Relaxed structures from a DFT study of Y(MeCp)3 adsorbed on α-cristobalite SiO2(101) with 4.9 single silanols per nm²

They can include metastable forms and reference structures, such as a clean host or a free molecule. Learned potentials proposed many of the starting structures, and made any amorphous part.

A slab (C18H37O64Si32Y), relaxed in r2SCAN+rVV10 with the first 40 atoms held:
152
Lattice="12.8567 0 0 -2.0524 12.6918 0 0 0 32" pbc="T T F"
H 7.08 2.814 5
H 3.353 5.987 5
H -0.375 9.16 5
H 8.755 12.333 5
H 1.73 0.184 5.474
H 10.859 3.357 5.474
H 7.132 6.53 5.474
H 3.405 9.703 5.474
O 5.86 1.102 6.332
O 2.133 4.275 6.332
O 11.262 7.448 6.332
O 7.535 10.621 6.332
Si 6.589 2.542 6.355
Si 2.862 5.715 6.355
Si -0.866 8.888 6.355
Si 8.264 12.061 6.355
Si 2.254 0.294 6.843
O 9.267 0.518 6.773
Si 11.383 3.467 6.843
O 5.539 3.691 6.773
Si 7.656 6.64 6.843
O 1.812 6.864 6.773
Si 3.929 9.813 6.843
O 10.941 10.037 6.773
O 0 2.816 6.898
O 9.129 5.989 6.898
O 5.402 9.162 6.898
O 1.675 12.335 6.898
Si 5.232 0.017 7.345
O 2.383 1.84 7.29
Si 1.505 3.19 7.345
O 11.512 5.013 7.29
Si 10.634 6.363 7.345
O 7.785 8.186 7.29
Si 6.907 9.536 7.345
O 4.058 11.358 7.29
O 7.806 2.577 7.414
O 4.078 5.75 7.414
O 0.351 8.923 7.414
O 9.48 12.096 7.414
Si 9.105 1.723 7.83
O 10.41 2.673 7.867
Si 5.38 4.893 7.854
O 6.681 5.849 7.863
Si 1.649 8.066 7.858
O 2.955 9.018 7.864
Si 10.775 11.238 7.855
O -0.773 12.187 7.865
O 5.264 0.614 8.848
O 1.544 3.782 8.847
O 10.67 7.009 8.822
O 6.933 10.177 8.826
O 8.867 1.126 9.302
O 5.22 4.319 9.356
O 1.448 7.514 9.365
O 10.528 10.686 9.352
O 9.287 5.277 10.215
O 5.534 8.444 10.206
Si 4.612 0.344 10.298
O 0.173 2.078 10.317
Si 0.936 3.505 10.316
Si 10.037 6.71 10.27
Si 6.293 9.87 10.269
O 1.749 11.636 10.267
O 8.986 7.873 10.648
O 3.625 1.565 10.661
O -0.098 4.7 10.654
O 5.245 11.038 10.657
Si 9.433 1.309 10.795
O 10.881 0.621 10.927
Si 5.73 4.505 10.884
Si 1.945 7.677 10.901
Si 11.051 10.819 10.879
O -0.336 10.169 10.983
O 7.21 3.896 11.104
O 3.43 7.073 11.071
O 9.592 2.858 11.214
Si 8.764 4.239 11.349
O 5.819 6.064 11.295
O 5.773 0.301 11.434
Si 12.38 1.045 11.383
O 2.102 3.523 11.435
O 11.209 6.72 11.382
Si 4.971 7.435 11.352
O 2.034 9.227 11.356
O 7.459 9.892 11.387
Si 1.172 10.593 11.376
O -1.679 12.357 11.367
Si 5.1 12.219 11.746
O 8.373 0.568 11.757
Si 3.443 2.697 11.815
O 4.713 3.699 11.839
Si -0.34 5.848 11.769
O 0.934 6.84 11.847
Si 8.762 9.017 11.772
O 10.04 10.001 11.843
O 12.406 1.792 12.82
O 9 4.886 12.826
O 5.126 8.163 12.801
O 1.309 11.231 12.861
H 0.966 12.119 13.015
H 9.918 4.881 13.138
O -0.72 5.153 13.193
H 5.996 8.125 13.216
O 8.406 8.335 13.207
H 8.085 11.935 13.219
O 3.247 1.983 13.25
O 5.12 11.577 13.259
H 6.311 1.743 13.413
H -0.317 4.297 13.383
H 8.779 7.467 13.392
H 4.778 10.678 13.362
H 11.82 1.431 13.508
H 9.404 1.802 13.735
H 3.982 1.971 13.882
C 8.115 12.432 14.179
C 9.794 1.087 14.443
C 6.255 1.612 14.485
H 4.079 9.457 14.787
H 2.689 12.669 14.754
H 6.761 9.247 15.13
C 5.412 0.706 15.191
H 7.736 3.093 15.206
C 7.007 2.328 15.431
C 8.518 11.85 15.396
H 8.857 10.832 15.524
Y 5.772 12.352 15.535
C 4.656 9.845 15.617
C 9.953 1.306 15.829
C 6.054 9.704 15.808
H 9.774 2.236 16.35
C 10.431 0.115 16.426
C 5.667 0.88 16.567
C 6.672 1.866 16.725
C 4.123 10.494 16.744
H 3.082 10.737 16.893
C 6.365 10.261 17.066
H 5.173 0.361 17.373
H 7.34 10.282 17.527
C 5.177 10.767 17.649
H 8.164 2.86 17.914
C 8.794 12.659 17.856
C 7.172 2.419 18.022
H 11.76 0.536 18.053
H 9.003 11.619 18.107
H 6.509 3.207 18.391
H 10.086 0.336 18.549
H 7.226 1.653 18.798
C 5.046 11.321 19.033
H 4.222 12.031 19.113
H 5.959 11.825 19.355
H 4.85 10.521 19.753

A slab (C18H37O64Si32Y), relaxed in r2SCAN+rVV10 with the first 40 atoms held:
152
Lattice="12.8567 0 0 -2.0524 12.6918 0 0 0 32" pbc="T T F"
H 7.08 2.814 5
H 3.353 5.987 5
H -0.375 9.16 5
H 8.755 12.333 5
H 1.73 0.184 5.474
H 10.859 3.357 5.474
H 7.132 6.53 5.474
H 3.405 9.703 5.474
O 5.86 1.102 6.332
O 2.133 4.275 6.332
O 11.262 7.448 6.332
O 7.535 10.621 6.332
Si 6.589 2.542 6.355
Si 2.862 5.715 6.355
Si -0.866 8.888 6.355
Si 8.264 12.061 6.355
Si 2.254 0.294 6.843
O 9.267 0.518 6.773
Si 11.383 3.467 6.843
O 5.539 3.691 6.773
Si 7.656 6.64 6.843
O 1.812 6.864 6.773
Si 3.929 9.813 6.843
O 10.941 10.037 6.773
O 0 2.816 6.898
O 9.129 5.989 6.898
O 5.402 9.162 6.898
O 1.675 12.335 6.898
Si 5.232 0.017 7.345
O 2.383 1.84 7.29
Si 1.505 3.19 7.345
O 11.512 5.013 7.29
Si 10.634 6.363 7.345
O 7.785 8.186 7.29
Si 6.907 9.536 7.345
O 4.058 11.358 7.29
O 7.806 2.577 7.414
O 4.078 5.75 7.414
O 0.351 8.923 7.414
O 9.48 12.096 7.414
Si 9.105 1.724 7.833
O 10.41 2.672 7.866
Si 5.38 4.894 7.855
O 6.681 5.849 7.863
Si 1.645 8.065 7.854
O 2.955 9.013 7.866
Si 10.776 11.238 7.853
O -0.773 12.188 7.864
O 5.267 0.611 8.849
O 1.551 3.776 8.849
O 10.669 7.012 8.82
O 6.955 10.15 8.836
O 8.87 1.136 9.31
O 10.536 10.684 9.348
O 5.215 4.342 9.366
O 1.41 7.504 9.351
O 9.299 5.268 10.207
O 5.527 8.445 10.234
Si 4.626 0.325 10.302
O 0.171 2.073 10.317
Si 0.942 3.494 10.317
Si 10.043 6.706 10.27
Si 6.327 9.852 10.286
O 1.777 11.61 10.267
O 5.288 11.04 10.641
O 3.629 1.536 10.674
O -0.09 4.688 10.656
O 8.986 7.858 10.661
Si 9.435 1.315 10.806
O 10.882 0.622 10.934
Si 5.72 4.509 10.898
Si 1.931 7.648 10.878
Si 11.065 10.817 10.872
O 3.41 7.009 10.986
O -0.322 10.165 10.971
O 7.207 3.913 11.1
O 9.587 2.863 11.236
Si 8.762 4.248 11.349
Si 4.926 7.428 11.339
O 2.046 9.194 11.342
O 5.791 0.286 11.433
Si 12.385 1.037 11.383
O 2.108 3.501 11.439
O 5.782 6.06 11.36
O 11.219 6.71 11.375
O 7.478 9.854 11.414
Si 1.191 10.565 11.369
O -1.664 12.357 11.357
Si 5.12 12.206 11.739
O 8.377 0.574 11.771
Si 3.447 2.673 11.821
O 4.715 3.677 11.844
Si -0.339 5.833 11.771
Si 8.8 8.997 11.804
O 10.053 10.013 11.835
O 0.939 6.821 11.852
O 5.043 8.25 12.742
O 12.412 1.778 12.826
O 8.975 4.92 12.819
O 1.33 11.191 12.859
H 0.972 12.07 13.025
H 9.889 4.95 13.139
O -0.72 5.134 13.193
H 4.979 10.552 13.239
O 5.125 11.51 13.229
H 8.079 11.836 13.178
O 3.252 1.971 13.263
H 8.577 7.367 13.31
O 8.617 8.328 13.265
H -0.35 4.259 13.361
H 11.853 1.393 13.521
H 6.317 1.666 13.454
H 4.939 7.803 13.587
H 9.468 1.688 13.817
H 3.993 1.944 13.886
C 8.111 12.278 14.163
C 9.829 0.928 14.493
C 6.272 1.514 14.524
H 3.797 9.574 14.678
H 6.49 9.097 14.822
H 2.672 12.603 14.779
C 5.416 0.616 15.222
H 7.8 2.944 15.255
H 8.78 10.583 15.422
C 8.474 11.617 15.352
C 7.054 2.194 15.475
C 4.46 9.783 15.508
Y 5.754 12.195 15.515
C 5.856 9.525 15.588
C 9.977 1.069 15.891
C 8.352 12.525 16.431
H 9.821 1.974 16.46
C 5.695 0.755 16.598
C 4.055 10.369 16.718
C 6.723 1.715 16.762
C 6.286 9.95 16.862
H 3.047 10.674 16.958
H 7.289 9.861 17.249
H 5.2 0.234 17.403
C 5.184 10.496 17.562
H 8.209 2.731 17.94
C 8.756 12.299 17.853
H 9.802 12.581 18.005
C 7.251 2.226 18.066
H 8.661 11.254 18.149
H 10.211 0.21 18.541
H 6.561 2.949 18.51
H 7.387 1.424 18.796
C 5.182 10.976 18.98
H 4.407 11.725 19.151
H 6.143 11.412 19.261
H 4.989 10.15 19.672

A slab (C18H37O64Si32Y), relaxed in r2SCAN+rVV10 with the first 40 atoms held:
152
Lattice="12.8567 0 0 -2.0524 12.6918 0 0 0 32" pbc="T T F"
H 7.08 2.814 5
H 3.353 5.987 5
H -0.375 9.16 5
H 8.755 12.333 5
H 1.73 0.184 5.474
H 10.859 3.357 5.474
H 7.132 6.53 5.474
H 3.405 9.703 5.474
O 5.86 1.102 6.332
O 2.133 4.275 6.332
O 11.262 7.448 6.332
O 7.535 10.621 6.332
Si 6.589 2.542 6.355
Si 2.862 5.715 6.355
Si -0.866 8.888 6.355
Si 8.264 12.061 6.355
Si 2.254 0.294 6.843
O 9.267 0.518 6.773
Si 11.383 3.467 6.843
O 5.539 3.691 6.773
Si 7.656 6.64 6.843
O 1.812 6.864 6.773
Si 3.929 9.813 6.843
O 10.941 10.037 6.773
O 0 2.816 6.898
O 9.129 5.989 6.898
O 5.402 9.162 6.898
O 1.675 12.335 6.898
Si 5.232 0.017 7.345
O 2.383 1.84 7.29
Si 1.505 3.19 7.345
O 11.512 5.013 7.29
Si 10.634 6.363 7.345
O 7.785 8.186 7.29
Si 6.907 9.536 7.345
O 4.058 11.358 7.29
O 7.806 2.577 7.414
O 4.078 5.75 7.414
O 0.351 8.923 7.414
O 9.48 12.096 7.414
Si 9.105 1.723 7.83
O 10.41 2.673 7.866
Si 5.38 4.893 7.854
O 6.681 5.85 7.862
Si 1.649 8.065 7.858
O 2.954 9.018 7.864
Si 10.775 11.238 7.855
O -0.774 12.187 7.865
O 5.264 0.612 8.848
O 1.547 3.781 8.848
O 10.67 7.008 8.822
O 6.931 10.177 8.826
O 8.866 1.127 9.302
O 5.221 4.32 9.356
O 1.446 7.511 9.363
O 10.534 10.684 9.353
O 9.28 5.281 10.214
O 5.524 8.451 10.207
Si 4.609 0.348 10.298
O 0.166 2.082 10.312
Si 0.934 3.506 10.315
Si 10.034 6.712 10.269
Si 6.288 9.874 10.269
O 1.741 11.643 10.271
O -0.097 4.705 10.65
O 8.984 7.877 10.645
O 3.625 1.574 10.652
O 5.244 11.046 10.655
Si 9.43 1.313 10.796
O 10.878 0.625 10.931
Si 5.727 4.511 10.885
Si 1.942 7.678 10.899
Si 11.05 10.821 10.882
O -0.338 10.172 10.998
O 7.205 3.899 11.112
O 3.426 7.068 11.07
O 9.588 2.862 11.213
Si 8.76 4.243 11.35
O 5.819 6.071 11.291
O 2.036 9.229 11.347
O 5.768 0.305 11.435
Si 12.378 1.049 11.381
O 2.095 3.52 11.44
O 11.204 6.72 11.383
Si 4.965 7.439 11.352
O 7.454 9.893 11.387
Si 1.174 10.595 11.38
O -1.682 12.361 11.363
Si 5.095 12.224 11.747
O 8.367 0.574 11.759
Si 3.442 2.7 11.812
O 4.704 3.712 11.84
Si -0.342 5.85 11.767
O 0.928 6.846 11.847
Si 8.759 9.019 11.771
O 10.034 10.005 11.843
O 12.41 1.799 12.817
O 9.002 4.892 12.826
O 5.113 8.166 12.802
O 1.326 11.225 12.866
H 1.003 12.12 13.026
H 9.921 4.888 13.134
O 3.263 1.972 13.244
O -0.719 5.15 13.19
H 5.984 8.135 13.217
O 8.402 8.334 13.204
H 8.072 11.914 13.178
O 5.115 11.58 13.259
H 6.311 1.74 13.424
H -0.32 4.291 13.372
H 8.767 7.461 13.383
H 4.757 10.688 13.365
H 11.826 1.438 13.507
H 9.438 1.786 13.731
H 3.99 1.998 13.884
C 8.123 12.399 14.142
C 9.829 1.058 14.425
C 6.279 1.618 14.498
H 4.75 0.008 14.817
H 4.041 9.49 14.818
H 6.727 9.227 15.107
C 5.443 0.728 15.231
H 7.797 3.085 15.173
C 8.536 11.799 15.346
C 7.065 2.331 15.421
H 8.862 10.774 15.457
Y 5.799 12.348 15.531
C 4.642 9.864 15.637
C 10.013 1.26 15.812
C 6.04 9.696 15.799
H 9.857 2.187 16.344
C 10.482 0.056 16.388
C 5.734 0.908 16.599
C 6.754 1.883 16.725
C 4.145 10.52 16.776
H 3.112 10.782 16.949
C 6.388 10.244 17.051
H 5.252 0.402 17.421
H 7.373 10.245 17.491
C 5.223 10.772 17.659
H 8.225 2.981 17.842
C 8.872 12.579 17.807
H 11.851 0.437 17.99
C 7.295 2.435 18.007
H 9.067 11.533 18.045
H 10.185 0.263 18.52
H 6.586 3.132 18.462
H 7.491 1.652 18.744
C 5.132 11.327 19.046
H 4.352 12.085 19.136
H 6.076 11.775 19.363
H 4.895 10.537 19.764

A slab (C18H37O64Si32Y), relaxed in r2SCAN+rVV10 with the first 40 atoms held:
152
Lattice="12.8567 0 0 -2.0524 12.6918 0 0 0 32" pbc="T T F"
H 7.08 2.814 5
H 3.353 5.987 5
H -0.375 9.16 5
H 8.755 12.333 5
H 1.73 0.184 5.474
H 10.859 3.357 5.474
H 7.132 6.53 5.474
H 3.405 9.703 5.474
O 5.86 1.102 6.332
O 2.133 4.275 6.332
O 11.262 7.448 6.332
O 7.535 10.621 6.332
Si 6.589 2.542 6.355
Si 2.862 5.715 6.355
Si -0.866 8.888 6.355
Si 8.264 12.061 6.355
Si 2.254 0.294 6.843
O 9.267 0.518 6.773
Si 11.383 3.467 6.843
O 5.539 3.691 6.773
Si 7.656 6.64 6.843
O 1.812 6.864 6.773
Si 3.929 9.813 6.843
O 10.941 10.037 6.773
O 0 2.816 6.898
O 9.129 5.989 6.898
O 5.402 9.162 6.898
O 1.675 12.335 6.898
Si 5.232 0.017 7.345
O 2.383 1.84 7.29
Si 1.505 3.19 7.345
O 11.512 5.013 7.29
Si 10.634 6.363 7.345
O 7.785 8.186 7.29
Si 6.907 9.536 7.345
O 4.058 11.358 7.29
O 7.806 2.577 7.414
O 4.078 5.75 7.414
O 0.351 8.923 7.414
O 9.48 12.096 7.414
Si 9.107 1.72 7.852
O 10.408 2.676 7.863
Si 5.377 4.89 7.853
O 6.679 5.847 7.864
Si 1.651 8.065 7.853
O 2.953 9.02 7.864
Si 10.776 11.238 7.85
O -0.774 12.188 7.865
O 5.268 0.647 8.827
O 1.541 3.831 8.824
O 10.667 7.008 8.821
O 6.898 10.169 8.832
O 5.181 4.301 9.345
O 10.542 10.674 9.345
O 8.932 1.159 9.356
O 1.463 7.494 9.354
O 0.107 2.138 10.224
O 9.179 5.349 10.207
O 1.738 11.694 10.245
Si 4.599 0.407 10.271
Si 0.871 3.565 10.261
Si 9.981 6.756 10.253
O 5.447 8.543 10.296
Si 6.247 9.955 10.292
O 3.583 1.627 10.578
O -0.167 4.759 10.588
O 8.972 7.966 10.589
O 5.254 11.175 10.65
Si 9.404 1.386 10.889
Si 5.652 4.523 10.879
Si 1.916 7.703 10.895
Si 11.042 10.858 10.873
O -0.346 10.218 11.043
O 10.875 0.775 11.145
O 7.128 3.92 11.126
O 5.762 6.093 11.226
O 3.383 7.095 11.172
O 9.527 2.957 11.258
O 2.007 9.267 11.287
O -1.678 12.415 11.282
O 5.743 0.424 11.409
Si 12.428 1.12 11.375
O 2.02 3.594 11.4
Si 8.669 4.319 11.356
O 11.136 6.747 11.388
Si 4.936 7.469 11.4
O 7.432 9.948 11.394
Si 1.18 10.653 11.353
Si 3.349 2.728 11.741
Si -0.399 5.881 11.732
Si 8.741 9.075 11.75
O 8.349 0.63 11.84
O 4.606 3.743 11.838
O 0.866 6.886 11.824
O 10.016 10.069 11.845
Si 5.041 12.305 11.803
O -0.184 1.83 12.827
O 8.883 5.038 12.808
O 1.368 11.439 12.764
O 5.139 8.067 12.896
O 3.014 1.966 13.143
H 3.368 1.072 13.24
H 0.727 1.793 13.151
H -0.436 4.224 13.233
H 9.777 4.976 13.17
O -0.727 5.141 13.15
H 8.649 7.393 13.224
H 6.043 8.28 13.162
O 8.425 8.329 13.162
H -0.661 8.742 13.235
O 4.92 11.671 13.282
H 4.13 11.165 13.505
H 1.205 10.963 13.598
H 2.348 7.853 13.805
H 2.699 5.538 13.921
C -0.503 8.545 14.299
H -0.539 7.459 14.422
C 2.106 8.689 14.442
H 2.742 4.031 14.831
H -1.35 8.976 14.835
C 0.794 9.124 14.78
H 1.319 5.065 14.912
C 2.413 5.074 14.867
H 4.113 9.456 15.01
H 4.519 7.099 15.068
C 3.039 9.542 15.073
C 0.939 10.26 15.617
C 2.317 10.499 15.824
C 3.024 5.787 16.033
C 4.071 6.729 15.978
H 0.124 10.81 16.065
H 2.742 11.301 16.412
H 11.472 6.3 16.606
Y 1.927 8.053 16.989
H -1.206 9.041 17.201
C 4.396 7.121 17.296
C 2.715 5.579 17.405
H 5.171 7.821 17.58
H -0.591 5.191 17.729
C 11.729 6.138 17.656
H 1.976 4.886 17.781
C -0.491 8.646 17.907
H 10.787 6.019 18.199
C 3.57 6.39 18.183
C -0.326 7.271 18.217
C 0.411 9.395 18.691
H 0.518 10.47 18.689
C 0.67 7.186 19.215
H 3.59 6.445 19.261
C 1.142 8.486 19.495
H 1.027 6.272 19.663
H 1.9 8.745 20.221

The free adsorbate (C18H21Y), relaxed in r2SCAN+rVV10:
40
C18H21Y
Y -0.147 -0.134 -0.692
C -2.298 1.093 0.262
C -1.28 2.081 0.347
C -0.744 2.686 1.606
C -0.949 2.45 -0.974
C -1.723 1.68 -1.867
C -2.575 0.85 -1.099
H -2.787 0.63 1.106
H 0.268 3.07 1.471
H -1.366 3.524 1.934
H -0.726 1.965 2.427
H -0.203 3.18 -1.251
H -1.7 1.743 -2.946
H -3.304 0.156 -1.488
C -1.93 -2.031 0.101
C -0.896 -2.041 1.061
C -1.025 -1.723 2.518
C 0.275 -2.511 0.41
C -0.036 -2.771 -0.941
C -1.402 -2.454 -1.137
H -2.947 -1.719 0.283
H -1.237 -2.625 3.099
H -1.838 -1.02 2.707
H -0.105 -1.293 2.924
H 1.234 -2.663 0.885
H 0.643 -3.143 -1.693
H -1.954 -2.558 -2.061
C 2.012 1.408 -0.723
C 2.457 0.218 -0.089
C 2.929 0.098 1.327
C 2.465 -0.798 -1.068
C 1.999 -0.256 -2.285
C 1.735 1.119 -2.075
H 1.927 2.373 -0.246
H 3.99 0.354 1.409
H 2.814 -0.919 1.706
H 2.387 0.772 1.995
H 2.752 -1.825 -0.901
H 1.901 -0.787 -3.221
H 1.384 1.818 -2.819
